Relaxed point defects in Mo2GaB2 (Pmmn)

Each is one defect in a periodic cell, named by the atoms that it adds and removes. Nearby atoms may have rearranged, and its site needn't be the most stable one. Unless it was free, the lattice is the bulk crystal's, which may come from another functional.

One Ga vacancy (B36Ga17Mo36), relaxed in r2SCAN:
89
Lattice="0 -9.381 0 -9.54 0 0 0 0 -11.129" pbc="T T T"
Mo -8.745 -8.613 -10.277
Mo -5.56 -8.605 -10.261
Mo -2.39 -8.605 -10.261
Mo -8.745 -5.459 -10.277
Mo -5.56 -5.467 -10.261
Mo -2.39 -5.467 -10.261
Mo -8.745 -2.345 -10.253
Mo -5.56 -2.345 -10.248
Mo -2.39 -2.345 -10.248
B -7.138 -7.036 -9.547
B -3.975 -7.036 -9.515
B -0.812 -7.036 -9.547
B -7.152 -3.909 -9.504
B -3.975 -3.905 -9.488
B -0.798 -3.909 -9.504
B -7.152 -0.781 -9.504
B -3.975 -0.785 -9.488
B -0.798 -0.781 -9.504
B -7.15 -8.599 -8.562
B -3.975 -8.599 -8.551
B -0.8 -8.599 -8.562
B -7.15 -5.473 -8.562
B -3.975 -5.473 -8.551
B -0.8 -5.473 -8.562
B -7.156 -2.345 -8.544
B -3.975 -2.345 -8.533
B -0.794 -2.345 -8.544
Mo -8.745 -7.036 -7.915
Mo -5.566 -7.036 -7.825
Mo -2.384 -7.036 -7.825
Mo -8.745 -3.923 -7.814
Mo -5.575 -3.925 -7.79
Mo -2.375 -3.925 -7.79
Mo -8.745 -0.768 -7.814
Mo -5.575 -0.765 -7.79
Mo -2.375 -0.765 -7.79
Ga -3.975 -8.574 -6.235
Ga -7.307 -8.439 -6.168
Ga -0.643 -8.439 -6.168
Ga -7.307 -5.632 -6.168
Ga -0.643 -5.632 -6.168
Ga -3.975 -5.498 -6.235
Ga -7.184 -2.345 -6.232
Ga -3.975 -2.345 -6.222
Ga -0.766 -2.345 -6.232
Ga -5.596 -7.036 -4.868
Ga -2.354 -7.036 -4.868
Ga -8.745 -3.954 -4.874
Ga -5.596 -3.942 -4.919
Ga -2.354 -3.942 -4.919
Ga -8.745 -0.737 -4.874
Ga -5.596 -0.749 -4.919
Ga -2.354 -0.749 -4.919
Mo -7.154 -8.597 -3.3
Mo -3.975 -8.598 -3.327
Mo -0.796 -8.597 -3.3
Mo -7.154 -5.475 -3.3
Mo -3.975 -5.473 -3.327
Mo -0.796 -5.475 -3.3
Mo -7.156 -2.345 -3.338
Mo -3.975 -2.345 -3.342
Mo -0.794 -2.345 -3.338
B -8.745 -7.036 -2.665
B -5.566 -7.036 -2.571
B -2.384 -7.036 -2.571
B -8.745 -3.913 -2.572
B -5.565 -3.908 -2.587
B -2.385 -3.908 -2.587
B -8.745 -0.778 -2.572
B -5.565 -0.782 -2.587
B -2.385 -0.782 -2.587
B -8.745 -8.59 -1.635
B -5.567 -8.603 -1.624
B -2.383 -8.603 -1.624
B -8.745 -5.481 -1.635
B -5.567 -5.468 -1.624
B -2.383 -5.468 -1.624
B -8.745 -2.345 -1.631
B -5.562 -2.345 -1.635
B -2.388 -2.345 -1.635
Mo -7.159 -7.036 -0.884
Mo -3.975 -7.036 -0.874
Mo -0.791 -7.036 -0.884
Mo -7.152 -3.901 -0.874
Mo -3.975 -3.906 -0.879
Mo -0.798 -3.901 -0.874
Mo -7.152 -0.79 -0.874
Mo -3.975 -0.785 -0.879
Mo -0.798 -0.79 -0.874
